Relaxed surfaces of Pd4S (P-421c)

Miller indices refer to the conventional cell with roughly a = 5.1 Å, c = 5.6 Å. A slab's termination, or an adsorbate's site, needn't be the most stable one. Unless it was free, the lattice is the bulk crystal's, which may come from another functional.

A (112) slab with H added as an adsorbate (HPd32S8), relaxed in RPBE with the first 20 atoms held:
41
Lattice="7.3899 0 0 0 9.3515 0 0 0 22.0464" pbc="T T F"
S 3.772 4.043 5.984
S 3.618 8.719 5.984
Pd 0.563 1.225 6.248
Pd 6.826 5.901 6.248
Pd 3.383 1.684 6.45
Pd 5.936 3.212 6.385
Pd 4.007 6.359 6.45
Pd 1.454 7.887 6.385
Pd 1.567 3.932 6.821
Pd 5.823 8.608 6.821
S 0 2.348 8.154
S 0 7.023 8.154
Pd 4.125 4.124 8.394
Pd 3.265 8.799 8.394
Pd 5.245 1.457 8.601
Pd 2.144 6.133 8.601
Pd 6.96 4.593 8.758
Pd 0.43 9.269 8.758
Pd 2.144 2.136 9.128
Pd 5.245 6.812 9.128
S 3.805 5.235 10.421
S 3.537 0.533 10.488
Pd 7.062 2.345 10.709
Pd 1.647 4.42 10.739
Pd 5.726 9.094 10.733
Pd 0.299 7.031 10.789
Pd 4.131 2.746 10.991
Pd 3.238 7.436 10.983
Pd 1.433 0.232 11.48
Pd 5.902 4.887 11.483
Pd 3.892 0.485 12.854
S 7.025 3.2 12.911
Pd 3.476 5.182 12.899
Pd 5.36 7.333 12.919
Pd 1.945 2.695 13.001
S 0.199 7.898 12.992
Pd 6.718 0.797 13.209
Pd 0.644 5.393 13.264
Pd 2.373 7.65 13.605
Pd 4.898 2.949 13.658
H 2.183 4.348 13.781
